Relaxed structures from a DFT study of interstitial H near the interface of amorphous Al2O3 on amorphous InGaZnO4

They can include metastable forms and reference structures, such as a clean host or a free molecule. Learned potentials proposed many of the starting structures, and made any amorphous part.

A periodic cell (Al52Ga20HIn20O158Zn20, charge -1), relaxed in r2SCAN:
271
Lattice="11 0 0 0 11 0 0 0 25.6374" pbc="T T T"
O 7.581 9.489 0.196
O 0.281 9.917 0.217
Ga 8.288 3.772 0.325
In 2.56 3.952 0.509
O 5.686 7.182 0.627
Zn 6.998 0.264 0.74
Zn 3.558 0.544 0.703
Ga 5.682 5.299 1.083
O 8.951 5.356 1.079
In 3.563 7.522 1.096
O 1.381 7.725 1.122
In 9.413 9.092 1.056
O 5.844 3.23 1.169
In 10.944 6.145 1.18
O 3.829 5.395 1.297
O 9.085 2.683 1.6
O 3.33 9.812 1.597
O 0.389 0.965 1.732
O 3.083 2.206 1.651
Zn 10.991 2.894 1.665
Zn 1.451 9.646 1.849
O 0.945 4.484 2.159
O 5.803 0.305 2.345
O 8.759 10.638 2.412
O 9.644 7.553 2.528
Ga 5.774 2.136 2.586
O 6.385 5.552 2.852
Zn 8.436 5.833 2.962
Ga 10.338 0.307 3.087
O 4.278 7.699 3.096
Ga 2.829 2.04 3.456
Zn 8.85 2.893 3.516
O 0.377 9.738 3.491
In 4.243 9.884 3.511
O 1.047 6.722 3.696
O 7.149 2.118 3.817
O 4.578 2.705 3.906
Zn 4.982 4.718 3.994
Ga 1.321 4.88 3.981
Ga 10.724 7.982 3.983
In 7.353 10.944 4.134
O 2.888 0.377 4.184
O 9.387 4.574 4.233
O 1.567 3.012 4.313
Zn 2.865 7.124 4.307
In 6.027 7.333 4.302
O 10.075 1.482 4.472
O 6.012 9.398 4.453
O 3.192 5.19 4.586
O 7.936 6.895 4.979
O 2.94 8.85 5.143
Zn 1.567 10.197 5.057
O 8.758 10.073 5.445
Ga 5.714 2.462 5.52
O 6.18 4.267 5.539
Zn 0.133 2.963 5.662
O 10.66 8.15 5.784
O 6.559 0.914 5.94
O 0.855 4.935 5.92
In 8.322 4.992 5.964
O 5.033 6.836 6.127
In 9.748 0.56 6.474
In 2.802 4.139 6.464
O 4.149 2.417 6.627
In 8.643 8.255 6.57
Zn 0.286 6.564 6.769
O 0.812 10.783 6.756
O 9.73 2.665 7.033
In 3.871 8.318 6.958
Zn 2.755 0.96 7.065
O 1.519 2.556 7.164
Zn 5.691 5.417 7.345
O 4.146 10.43 7.329
O 9.398 6.337 7.394
O 1.733 7.706 7.652
In 6.342 10.865 7.689
O 7.444 4.444 7.801
O 7.021 8.858 7.79
Ga 0.793 9.321 7.916
O 8.424 0.455 8.151
O 4.039 4.559 8.157
In 8.085 2.585 8.536
Ga 4.393 2.711 8.602
O 6.061 1.895 8.678
O 10.111 9.087 8.694
In 0.234 3.062 8.752
Zn 8.531 5.564 9.02
O 3.292 1.198 9.119
O 4.193 8.356 9.079
O 5.975 6.151 9.238
Ga 3.858 10.259 9.236
O 1.941 9.804 9.374
Zn 2.259 7.685 9.617
O 10.881 1.227 9.704
O 9.472 3.877 9.67
In 6.331 8.188 9.654
O 5.644 10.43 9.917
O 1.719 3.834 10.009
In 9.315 10.932 10.012
Zn 1.61 0.58 10.088
Ga 4.657 5.279 10.164
Ga 9.983 7.943 10.199
O 8.331 7.08 10.275
O 4.531 3.413 10.458
O 0.506 6.982 10.472
Zn 6.11 1.323 10.601
O 8.056 1.58 10.608
O 3.193 6.378 10.722
Ga 2.887 2.997 11.267
O 9.798 9.402 11.387
In 1.244 5.304 11.46
O 2.198 1.377 11.727
In 9.299 2.896 11.662
O 3.392 9.288 11.833
O 5.442 5.883 11.934
Zn 7.479 6.243 11.924
Ga 4.257 7.475 11.925
O 5.927 8.447 11.991
O 5.167 1.228 12.273
O 0.036 3.768 12.346
Zn 5.046 10.303 12.293
O 8.28 4.591 12.479
O 2.739 4.264 12.624
O 10.108 1.113 12.772
Ga 0.94 1.179 13.028
Ga 9.797 8.962 13.174
Zn 4.357 4.937 13.346
H 10.129 5.827 13.325
O 8.354 7.713 13.279
Ga 2.298 9.016 13.312
O 3.31 7.26 13.475
O 0.533 8.219 13.52
Ga 5.883 2.058 13.702
O 7.722 2.166 13.765
O 10.951 5.701 13.829
Ga 6.721 8.408 13.774
O 1.541 10.668 13.876
O 5.879 3.897 14.042
Al 7.787 4.014 14.067
O 6.279 10.16 14.063
Al 0.078 3.891 14.161
O 0.99 2.389 14.364
O 9.525 9.949 14.687
In 9.282 1.083 14.768
Al 0.525 7.041 14.841
O 9.435 3.594 14.9
O 7.555 5.528 15.07
O 3.104 9.151 15.104
O 5.735 7.534 15.205
Al 3.675 7.441 15.288
O 5.33 1.426 15.392
O 4.142 5.639 15.362
Al 1.956 10.398 15.606
Al 5.865 5.575 15.737
O 1.983 6.673 15.652
Al 6.199 10.896 15.656
O 3.107 3.331 15.849
O 10.192 7.277 15.918
O 0.737 4.238 15.953
Al 1.444 2.46 16.096
Al 2.508 4.984 16.072
O 7.829 0.297 16.238
Al 8.579 6.511 16.201
Al 9.79 9.036 16.236
O 2.279 0.933 16.322
Al 4.618 2.703 16.446
O 8.114 8.293 16.354
O 0.511 9.649 16.376
O 10.573 1.83 16.559
Al 9.762 3.474 16.721
O 5.758 4.053 16.789
O 5.509 9.723 16.774
Al 6.452 8.173 16.907
O 8.943 5.073 17.227
O 8.064 2.76 17.302
O 6.726 6.339 17.328
O 3.967 7.621 17.297
Al 7.275 4.29 17.649
Al 7.881 1.098 17.805
O 2.51 5.183 17.845
O 2.762 10.132 17.754
Al 4.209 9.269 17.867
O 4.309 1.893 17.962
O 1.573 2.56 18.058
Al 1.033 9.569 18.074
Al 2.654 1.012 18.165
Al 2.74 6.84 18.345
O 10.346 3.484 18.51
O 1.368 7.916 18.533
O 10.157 9.087 18.472
Al 10.895 1.748 18.607
O 6.472 0.474 18.662
Al 1.17 4.268 18.671
O 6.689 8.446 18.7
O 0.873 0.18 18.828
O 9.318 0.782 18.771
O 0.13 5.716 18.893
Al 7.194 6.754 19.146
Al 9.465 5.02 19.203
Al 10.698 7.411 19.233
O 7.463 4.724 19.349
O 8.942 6.82 19.271
Al 5.117 1.469 19.506
O 4.548 9.31 19.655
Al 9.481 10.268 19.652
Al 6.372 9.918 19.806
O 3.33 0.859 19.921
O 3.448 6.713 19.959
O 5.934 6.355 20.339
O 0.453 1.901 20.433
O 1.883 4.218 20.359
O 5.995 2.769 20.461
O 7.996 10.108 20.501
Al 0.98 0.189 20.715
Al 6.147 4.594 20.801
Al 4.842 7.732 20.762
O 2.051 9.731 20.835
O 5.571 0.314 20.895
O 9.758 4.705 20.936
O 0.096 7.471 20.967
Al 3.747 10.427 20.975
Al 2.944 5.453 21.08
O 10.451 10.348 21.074
Al 1.286 2.975 21.491
O 6.209 8.736 21.46
O 4.373 4.542 21.634
Al 6.601 1.632 21.84
Al 0.04 5.782 21.804
Al 1.647 8.165 21.77
O 3.608 8.254 22.006
O 1.809 6.278 22.149
Al 7.585 9.593 22.148
O 8.264 2.329 22.255
O 7.183 4.846 22.301
Al 8.868 4.192 22.397
O 1.008 0.46 22.525
O 2.685 2.448 22.509
O 0.422 3.972 22.633
O 3.863 10.92 22.773
Al 4.139 3.353 22.931
Al 10.605 10.239 22.875
O 6.978 0.082 23.003
O 9.062 9.072 22.989
O 5.605 2.382 23.13
O 9.769 5.948 23.071
Al 2.469 0.848 23.321
O 0.761 8.849 23.264
O 5.016 6.432 23.537
Al 4.142 7.905 23.638
Al 6.568 5.758 23.708
Al 9.271 7.46 23.773
Al 5.348 10.826 23.767
Al 8.717 1.739 23.887
O 10.004 0.537 24.172
O 9.31 3.553 24.197
O 7.566 7.168 24.181
O 5.36 9.114 24.242
Al 0.098 3.94 24.338
O 4.054 3.473 24.689
O 2.824 8.042 24.759
O 2.151 0.543 24.978
Al 5.711 2.636 25.035
Al 1.041 8.392 25.014
O 6.684 4.606 25.084
O 5.196 0.811 25.239
O 7.505 1.952 25.181
O 0.987 5.165 25.2
O 10.266 7.665 25.221
Al 6.561 8.229 25.208
O 0.578 2.58 25.341
Al 0.445 0.749 25.515

A periodic cell (Al52Ga20HIn20O158Zn20, charge +1), relaxed in HSE06:
271
Lattice="11 0 0 0 11 0 0 0 25.6374" pbc="T T T"
O 7.558 9.466 0.237
O 0.245 9.912 0.249
Ga 8.29 3.756 0.315
In 2.573 3.954 0.506
Zn 6.902 0.233 0.666
Zn 3.522 0.554 0.68
O 5.679 7.2 0.655
Ga 5.673 5.315 1.071
O 8.97 5.328 1.092
In 3.56 7.52 1.075
O 1.377 7.716 1.135
In 9.39 9.077 1.054
O 5.828 3.23 1.179
In 10.942 6.135 1.156
O 3.822 5.399 1.307
O 9.07 2.683 1.623
Zn 10.981 2.895 1.631
O 3.321 9.834 1.618
O 0.384 0.963 1.742
O 3.055 2.212 1.663
Zn 1.444 9.649 1.834
O 0.911 4.482 2.204
O 5.82 0.298 2.356
O 9.651 7.542 2.528
O 8.792 10.575 2.487
Ga 5.794 2.122 2.574
O 6.364 5.574 2.861
Zn 8.433 5.809 2.939
Ga 10.357 0.296 3.092
O 4.266 7.713 3.084
Ga 2.841 2.024 3.46
Zn 8.848 2.868 3.524
O 0.402 9.733 3.51
In 4.244 9.889 3.496
O 1.052 6.713 3.746
O 7.143 2.091 3.839
O 4.596 2.682 3.899
Zn 4.979 4.688 3.975
Ga 1.341 4.872 3.991
Ga 10.74 7.983 3.956
In 7.354 10.918 4.113
O 2.908 0.371 4.211
O 9.317 4.555 4.268
Zn 2.868 7.121 4.281
In 5.997 7.337 4.265
O 1.636 3.014 4.381
O 6.004 9.395 4.433
O 10.107 1.46 4.498
O 3.206 5.188 4.601
O 7.882 6.902 4.972
Zn 1.584 10.181 5.064
O 2.949 8.834 5.151
Ga 5.744 2.433 5.491
O 6.171 4.248 5.54
O 8.72 10.073 5.48
Zn 0.16 2.942 5.693
O 10.609 8.131 5.753
O 0.865 4.911 5.936
In 8.254 5.022 5.945
O 6.602 0.903 5.952
O 5.061 6.856 6.121
In 2.809 4.074 6.417
In 9.756 0.525 6.466
In 8.616 8.226 6.511
O 4.189 2.379 6.611
Zn 0.267 6.56 6.723
O 0.782 10.732 6.758
In 3.873 8.306 6.936
Zn 2.816 0.953 7.085
O 9.797 2.578 7.081
O 1.553 2.529 7.208
Zn 5.668 5.398 7.339
O 4.177 10.403 7.299
O 9.367 6.339 7.355
O 1.711 7.713 7.635
In 6.399 10.832 7.665
O 7.475 4.421 7.783
O 7.078 8.833 7.792
Ga 0.808 9.325 7.966
O 4.025 4.534 8.074
O 8.476 0.418 8.163
In 8.131 2.558 8.505
Ga 4.46 2.713 8.559
O 6.128 1.892 8.665
In 0.268 2.996 8.806
O 10.176 9.09 8.821
Zn 8.569 5.561 9.005
O 4.221 8.323 9.028
O 3.38 1.172 9.117
O 5.986 6.126 9.24
Ga 3.912 10.218 9.191
O 2.005 9.785 9.364
Zn 2.23 7.598 9.578
In 6.332 8.156 9.617
O 10.993 1.142 9.702
O 9.47 3.823 9.654
O 5.729 10.38 9.788
In 9.418 10.884 9.993
Zn 1.732 0.54 10.144
O 1.665 3.874 10.056
Ga 4.675 5.299 10.217
O 8.351 7.086 10.284
Ga 10.024 7.933 10.335
O 4.558 3.438 10.371
O 0.494 6.893 10.442
Zn 6.186 1.24 10.547
O 8.139 1.481 10.597
O 3.213 6.406 10.718
Ga 2.939 3.035 11.194
O 9.775 9.408 11.49
In 1.188 5.271 11.602
O 2.292 1.418 11.742
In 9.183 2.879 11.672
O 3.406 9.368 11.806
O 5.418 5.892 11.938
Zn 7.408 6.16 11.885
Ga 4.247 7.496 11.896
O 5.888 8.486 11.924
O 5.291 1.213 12.219
Zn 5.031 10.333 12.328
O 0.011 3.392 12.361
O 8.181 4.518 12.419
O 2.823 4.251 12.55
H 8.558 8.219 12.72
O 10.224 0.814 12.82
Ga 0.952 1.508 12.962
Ga 10.617 9.932 13.148
O 8.074 7.571 13.252
Ga 2.421 9.078 13.335
Zn 4.376 4.908 13.419
O 0.682 8.332 13.383
O 0.416 5.592 13.535
O 3.421 7.369 13.503
Ga 5.957 2.008 13.694
O 7.824 2.149 13.749
Ga 6.524 8.407 13.793
O 1.375 10.718 13.832
O 5.896 3.814 13.97
Al 7.754 4.042 14.066
O 6.185 10.168 14.09
Al 0.051 3.98 14.155
O 0.998 2.504 14.424
Al 0.599 6.979 14.537
O 9.483 9.968 14.592
In 9.258 1.092 14.896
O 9.413 3.768 14.882
O 7.441 5.549 15.06
O 3.095 9.25 15.103
Al 3.639 7.486 15.342
O 5.706 7.587 15.277
O 5.307 1.45 15.373
O 4.126 5.668 15.36
O 10.18 7.203 15.533
O 1.952 6.731 15.601
Al 1.884 10.416 15.647
Al 6.136 10.914 15.696
O 3.061 3.393 15.879
Al 5.814 5.674 15.871
Al 8.635 6.464 16.041
Al 9.81 8.923 15.968
Al 1.409 2.519 16.146
O 0.648 4.279 16.053
Al 2.439 5.048 16.084
O 7.77 0.31 16.252
O 2.208 0.966 16.311
Al 4.583 2.742 16.441
O 8.188 8.219 16.359
O 0.429 9.622 16.372
O 10.508 1.873 16.507
Al 9.791 3.567 16.71
O 5.741 4.076 16.793
O 5.507 9.723 16.818
Al 6.522 8.209 16.964
O 8.914 5.139 17.208
O 8.063 2.795 17.271
O 3.89 7.649 17.287
O 6.631 6.378 17.393
Al 7.271 4.313 17.648
O 2.693 10.137 17.705
Al 7.865 1.14 17.816
O 2.465 5.227 17.85
O 4.27 1.895 17.939
Al 4.156 9.287 17.863
O 1.523 2.578 18.07
Al 0.941 9.566 18.102
Al 2.605 1.016 18.163
Al 2.703 6.868 18.376
O 10.311 3.516 18.518
O 1.344 7.932 18.577
O 10.185 9.092 18.631
O 6.455 0.519 18.672
Al 10.865 1.784 18.666
Al 1.135 4.305 18.679
O 6.732 8.485 18.734
O 0.853 0.206 18.834
O 9.302 0.808 18.776
O 0.1 5.741 18.944
Al 7.189 6.772 19.174
Al 9.44 5.045 19.253
Al 10.671 7.437 19.317
O 7.454 4.73 19.354
O 8.923 6.822 19.356
Al 5.084 1.49 19.496
O 4.529 9.325 19.641
Al 9.457 10.303 19.689
Al 6.356 9.953 19.818
O 3.311 0.862 19.902
O 3.451 6.723 19.966
O 1.879 4.234 20.362
O 5.933 6.375 20.369
O 0.443 1.919 20.454
O 5.958 2.79 20.469
O 7.967 10.176 20.529
Al 0.955 0.2 20.735
Al 6.132 4.612 20.813
Al 4.832 7.753 20.761
O 5.538 0.339 20.9
O 2.032 9.749 20.863
O 9.752 4.695 20.974
O 0.08 7.472 21.041
Al 3.728 10.445 20.968
Al 2.938 5.47 21.089
O 10.417 10.395 21.113
Al 1.29 2.994 21.495
O 6.185 8.775 21.464
O 4.363 4.568 21.664
Al 6.577 1.651 21.832
Al 0.041 5.774 21.837
Al 1.635 8.172 21.795
O 3.597 8.256 22.013
O 1.812 6.285 22.17
Al 7.571 9.615 22.154
O 8.237 2.343 22.265
O 7.165 4.851 22.322
Al 8.845 4.193 22.415
O 0.981 0.479 22.545
O 2.679 2.451 22.518
O 0.441 3.983 22.651
O 3.84 10.926 22.773
Al 4.129 3.358 22.934
Al 10.588 10.249 22.891
O 6.97 0.103 23.018
O 9.04 9.077 23.004
O 5.588 2.38 23.143
O 9.771 5.933 23.112
Al 2.448 0.851 23.32
O 0.747 8.867 23.292
O 5.018 6.465 23.61
Al 4.131 7.929 23.643
Al 6.562 5.767 23.722
Al 5.329 10.845 23.741
Al 9.268 7.462 23.771
Al 8.682 1.724 23.88
O 9.975 0.533 24.196
O 9.3 3.539 24.211
O 7.568 7.168 24.199
Al 0.088 3.928 24.338
O 5.35 9.139 24.252
O 4.049 3.476 24.698
O 2.817 8.063 24.778
O 2.12 0.531 24.977
Al 5.7 2.643 25.034
Al 1.027 8.402 25.023
O 6.681 4.622 25.115
O 5.178 0.811 25.239
O 7.486 1.961 25.19
O 0.99 5.125 25.235
O 10.256 7.663 25.236
Al 6.54 8.223 25.197
O 0.558 2.569 25.348
Al 0.415 0.744 25.508

A periodic cell (Al52Ga20HIn20O158Zn20, net moment 1 μB), relaxed in HSE06:
271
Lattice="11 0 0 0 11 0 0 0 25.6374" pbc="T T T"
O 7.578 9.47 0.222
O 0.263 9.912 0.233
Ga 8.304 3.76 0.309
In 2.585 3.958 0.491
O 5.7 7.2 0.644
Zn 6.912 0.233 0.657
Zn 3.543 0.553 0.673
Ga 5.687 5.316 1.072
O 8.982 5.332 1.085
In 3.578 7.525 1.064
O 1.39 7.714 1.116
In 9.406 9.077 1.052
O 5.838 3.228 1.174
In 10.955 6.137 1.155
O 3.835 5.405 1.284
O 3.056 2.217 1.639
O 9.082 2.689 1.616
Zn 10.992 2.888 1.621
O 3.339 9.814 1.582
O 0.389 0.959 1.729
Zn 1.461 9.646 1.825
O 0.919 4.476 2.189
O 5.81 0.291 2.324
O 9.658 7.537 2.523
O 8.807 10.566 2.485
Ga 5.815 2.112 2.569
O 6.379 5.571 2.86
Zn 8.442 5.803 2.939
Ga 10.371 0.291 3.09
O 4.294 7.706 3.072
Ga 2.849 2.026 3.438
Zn 8.856 2.861 3.524
O 0.412 9.724 3.493
In 4.272 9.882 3.463
O 1.069 6.718 3.708
O 7.168 2.053 3.817
O 4.605 2.668 3.883
Zn 5 4.678 3.985
Ga 1.354 4.875 3.971
Ga 10.749 7.976 3.953
O 2.905 0.35 4.125
In 7.383 10.911 4.133
O 9.301 4.553 4.269
Zn 2.887 7.118 4.268
In 6.014 7.334 4.288
O 1.647 3.009 4.372
O 6.028 9.39 4.405
O 10.118 1.457 4.488
O 3.215 5.182 4.567
O 7.891 6.907 5.009
Zn 1.613 10.184 5.037
O 2.974 8.834 5.125
Ga 5.701 2.408 5.511
O 6.171 4.209 5.532
O 8.748 10.078 5.505
Zn 0.13 2.964 5.682
O 10.622 8.116 5.745
O 6.572 0.88 5.941
O 0.858 4.917 5.889
In 8.241 5.013 5.96
O 5.054 6.845 6.123
In 2.788 4.041 6.377
In 9.771 0.544 6.492
O 4.138 2.328 6.59
In 8.649 8.235 6.57
Zn 0.279 6.55 6.725
O 0.822 10.743 6.73
In 3.872 8.308 6.931
O 9.734 2.604 7.045
Zn 2.74 0.949 7.123
O 1.492 2.544 7.197
O 4.153 10.404 7.297
Zn 5.629 5.404 7.39
O 9.389 6.315 7.372
O 1.735 7.71 7.608
In 6.374 10.828 7.672
O 7.432 4.439 7.792
O 7.052 8.822 7.798
Ga 0.822 9.318 7.931
O 3.986 4.501 8.004
O 8.442 0.427 8.156
In 8.092 2.564 8.519
Ga 4.418 2.728 8.563
O 6.087 1.897 8.662
O 10.139 9.071 8.67
In 0.244 3.027 8.823
Zn 8.556 5.521 9.018
O 4.201 8.337 9.024
O 3.34 1.179 9.122
Ga 3.891 10.233 9.189
O 5.912 6.118 9.282
O 1.984 9.785 9.353
O 10.97 1.106 9.572
O 9.438 3.799 9.645
Zn 2.271 7.605 9.575
In 6.298 8.147 9.638
O 5.705 10.387 9.785
O 1.656 3.909 10.033
In 9.376 10.919 9.988
Zn 1.675 0.521 10.156
O 8.309 7.087 10.208
Ga 9.991 7.905 10.167
O 4.515 3.447 10.376
Ga 4.705 5.304 10.386
O 0.511 6.943 10.377
Zn 6.146 1.239 10.562
O 8.098 1.496 10.599
O 3.227 6.443 10.777
Ga 2.866 3.036 11.194
O 9.749 9.373 11.327
In 1.194 5.347 11.618
O 2.182 1.431 11.732
In 9.197 2.837 11.75
O 3.377 9.371 11.873
O 5.452 5.944 12.042
Zn 7.544 6.287 11.977
Ga 4.226 7.53 11.999
O 5.888 8.5 11.969
H 9.763 5.897 12.06
O 5.263 1.223 12.247
O 10.927 3.726 12.284
O 8.089 4.507 12.401
Zn 4.986 10.341 12.429
O 2.851 4.279 12.513
O 10.14 1.104 12.813
Ga 0.962 1.273 13.088
Ga 9.791 8.928 13.123
O 8.282 7.767 13.233
O 0.546 8.275 13.447
Ga 2.288 9.116 13.361
Zn 4.356 4.908 13.452
O 3.275 7.364 13.538
Ga 5.941 2.039 13.709
O 0.666 5.604 13.694
O 7.793 2.188 13.8
Ga 6.673 8.448 13.779
O 1.539 10.754 13.946
O 5.874 3.841 14.038
Al 0.07 4.006 14.071
Al 7.754 4.06 14.08
O 6.238 10.196 14.093
O 1.029 2.553 14.354
O 9.491 9.936 14.609
Al 0.664 6.988 14.682
In 9.309 1.064 14.806
O 9.451 3.84 14.855
O 7.471 5.581 15.055
O 3.116 9.236 15.134
O 5.746 7.613 15.241
O 5.32 1.457 15.393
O 4.134 5.704 15.367
Al 3.656 7.514 15.351
O 10.204 7.236 15.618
Al 1.954 10.441 15.688
Al 6.185 10.938 15.692
Al 5.835 5.691 15.843
O 1.987 6.79 15.787
O 3.081 3.414 15.866
Al 1.414 2.535 16.107
O 0.676 4.274 16.147
Al 2.46 5.059 16.112
Al 8.641 6.493 16.072
Al 9.835 8.973 16.066
O 7.826 0.319 16.235
O 2.246 1.008 16.334
Al 4.603 2.767 16.434
O 8.197 8.249 16.385
O 0.467 9.665 16.396
O 10.532 1.883 16.459
Al 9.835 3.584 16.676
O 5.755 4.105 16.795
O 5.537 9.757 16.814
Al 6.516 8.222 16.946
O 8.934 5.148 17.213
O 8.084 2.813 17.251
O 3.972 7.671 17.313
O 6.663 6.394 17.375
Al 7.292 4.324 17.635
O 2.727 10.167 17.709
Al 7.905 1.159 17.787
O 4.298 1.937 17.946
O 2.532 5.221 17.883
Al 4.192 9.318 17.859
O 1.538 2.583 18.084
Al 0.982 9.586 18.108
Al 2.635 1.061 18.164
Al 2.737 6.887 18.346
O 10.32 3.517 18.513
Al 1.148 4.317 18.634
O 1.377 7.954 18.586
O 10.194 9.098 18.588
O 6.492 0.543 18.66
Al 10.891 1.8 18.666
O 6.735 8.497 18.728
O 0.87 0.212 18.85
O 9.331 0.819 18.763
O 0.115 5.756 18.901
Al 9.459 5.054 19.223
Al 7.206 6.787 19.157
O 7.466 4.747 19.343
O 8.942 6.837 19.343
Al 10.694 7.443 19.292
Al 5.121 1.514 19.484
O 4.551 9.357 19.642
Al 9.483 10.312 19.667
Al 6.381 9.973 19.801
O 3.341 0.889 19.9
O 3.468 6.75 19.956
O 1.872 4.258 20.35
O 5.954 6.394 20.363
O 0.45 1.923 20.465
O 5.986 2.81 20.465
O 7.994 10.18 20.513
Al 0.97 0.207 20.735
Al 4.851 7.772 20.745
Al 6.155 4.63 20.797
O 5.572 0.36 20.89
O 2.06 9.765 20.861
O 9.771 4.713 20.952
O 0.104 7.479 21.018
Al 3.752 10.471 20.955
Al 2.951 5.484 21.061
O 10.438 10.385 21.1
Al 1.302 3.014 21.48
O 6.202 8.793 21.461
O 4.375 4.578 21.644
Al 6.599 1.67 21.822
Al 0.061 5.784 21.816
Al 1.661 8.178 21.778
O 3.617 8.261 22.008
Al 7.592 9.627 22.139
O 1.83 6.292 22.158
O 8.261 2.353 22.255
O 7.186 4.86 22.312
Al 8.871 4.207 22.397
O 0.996 0.473 22.546
O 2.689 2.462 22.507
O 0.444 3.99 22.642
O 3.862 10.943 22.76
Al 4.144 3.369 22.917
Al 10.604 10.246 22.881
O 6.993 0.114 23.01
O 9.056 9.081 22.993
O 5.607 2.397 23.131
O 9.788 5.943 23.092
Al 2.465 0.86 23.311
O 0.761 8.861 23.279
O 5.037 6.465 23.605
Al 4.15 7.928 23.633
Al 6.58 5.767 23.716
Al 5.35 10.848 23.727
Al 9.284 7.467 23.761
Al 8.697 1.73 23.87
O 9.987 0.535 24.184
O 9.312 3.548 24.203
O 7.586 7.169 24.191
O 5.367 9.143 24.243
Al 0.099 3.931 24.33
O 4.062 3.482 24.682
O 2.833 8.06 24.763
O 2.138 0.537 24.968
Al 5.714 2.652 25.024
Al 1.042 8.399 25.011
O 6.694 4.621 25.108
O 5.192 0.818 25.22
O 7.501 1.965 25.18
O 1 5.128 25.226
O 10.268 7.665 25.227
Al 6.558 8.225 25.187
O 0.568 2.568 25.334
Al 0.43 0.743 25.497
